Relaxed point defects in Cu2HgSnTeSe3 (Cm)

Each is one defect in a periodic cell, named by the atoms that it adds and removes. Nearby atoms may have rearranged, and its site needn't be the most stable one. Unless it was free, the lattice is the bulk crystal's, which may come from another functional.

Cu in place of one Hg atom (Cu25Hg11Se36Sn12Te12, charge -1), relaxed in r2SCAN+rVV10:
96
Lattice="-12.6303 0 -5.8458 0.0761 -8.3806 11.6423 0.0761 8.3806 11.6423" pbc="T T T"
Cu -10.43 0.015 -3.051
Te -12.448 -0.001 -1.455
Se -8.566 0 -1.489
Te -4.306 -0.005 -1.286
Cu -12.585 -2.132 -0.079
Cu -8.399 -1.926 -0.074
Cu -8.395 1.925 -0.082
Cu -12.542 2.137 -0.067
Se -6.316 -2.151 1.175
Se -10.489 -2.013 1.16
Se -10.469 2.011 1.182
Se -6.313 2.151 1.163
Hg -10.446 -4.156 2.769
Sn -10.558 -0.007 2.811
Hg -6.203 0.007 2.792
Sn -2.085 0.001 2.846
Hg -10.446 4.176 2.77
Se -8.359 -4.211 4.489
Te -4.222 -4.192 4.526
Se -12.536 -0.001 4.479
Te -8.396 -0.005 4.542
Se -4.108 0.002 4.476
Se -8.362 4.207 4.496
Te -4.224 4.183 4.526
Cu -8.357 -2.217 5.817
Cu -12.544 -2.009 5.801
Cu -4.144 -1.983 5.814
Cu -12.548 2.008 5.801
Cu -4.15 1.987 5.824
Cu -8.355 2.211 5.818
Cu -12.474 -6.417 5.861
Cu -8.404 -6.181 5.855
Cu -8.428 6.184 5.854
Cu -12.471 6.42 5.855
Se -6.264 -6.361 7.011
Se -10.452 -2.198 7.019
Se -2.035 -2.153 7.003
Se -6.25 -2.027 7.006
Se -6.251 2.031 7.02
Se -10.455 2.201 7.011
Se -2.022 2.159 6.984
Se -6.275 6.364 6.995
Se -10.434 -6.414 7.134
Se -10.445 6.42 7.151
Sn -10.531 -4.276 8.592
Hg -6.214 -4.194 8.602
Sn -2.12 -4.181 8.635
Hg -10.409 0.008 8.561
Sn -6.334 -0.003 8.628
Hg -1.991 0.017 8.596
Hg -6.215 4.221 8.604
Sn -2.12 4.177 8.634
Sn -10.536 4.274 8.595
Sn -6.415 8.378 8.637
Se -12.493 -4.211 10.282
Te -8.388 -4.207 10.345
Se -4.105 -4.196 10.298
Se -8.316 -0.007 10.284
Se -12.496 4.207 10.284
Te -8.391 4.202 10.349
Se -4.106 4.19 10.296
Te 0.03 -4.227 10.392
Te -4.165 -0.001 10.353
Te 0.028 4.225 10.391
Cu -4.115 -6.186 11.646
Cu -12.513 -2.22 11.615
Cu -4.116 -2.207 11.638
Cu -8.315 -2.002 11.622
Cu -8.32 1.989 11.623
Cu -12.509 2.216 11.615
Cu -4.113 2.206 11.641
Cu -4.12 6.178 11.651
Se -2.007 -6.375 12.838
Se -6.218 -2.172 12.829
Se -10.417 -2.033 12.813
Se -2.018 -2.035 12.838
Se -10.416 2.032 12.827
Se -6.221 2.171 12.819
Se -2.008 6.377 12.828
Se -2.016 2.036 12.852
Sn -6.318 -4.206 14.447
Hg -1.954 -4.218 14.428
Sn -10.502 -0.003 14.438
Hg -6.178 0.008 14.417
Sn -6.314 4.202 14.446
Hg -1.952 4.236 14.432
Sn -2.095 -0.002 14.456
Se -12.48 0.004 16.099
Se -4.075 -0.004 16.123
Te -8.349 0.001 16.174
Te 0.064 -0.002 16.186
Cu -4.084 -1.996 17.464
Cu -4.086 1.987 17.463
Se -1.983 -2.168 18.663
Se -1.984 2.169 18.651
Hg -1.973 0.007 20.267
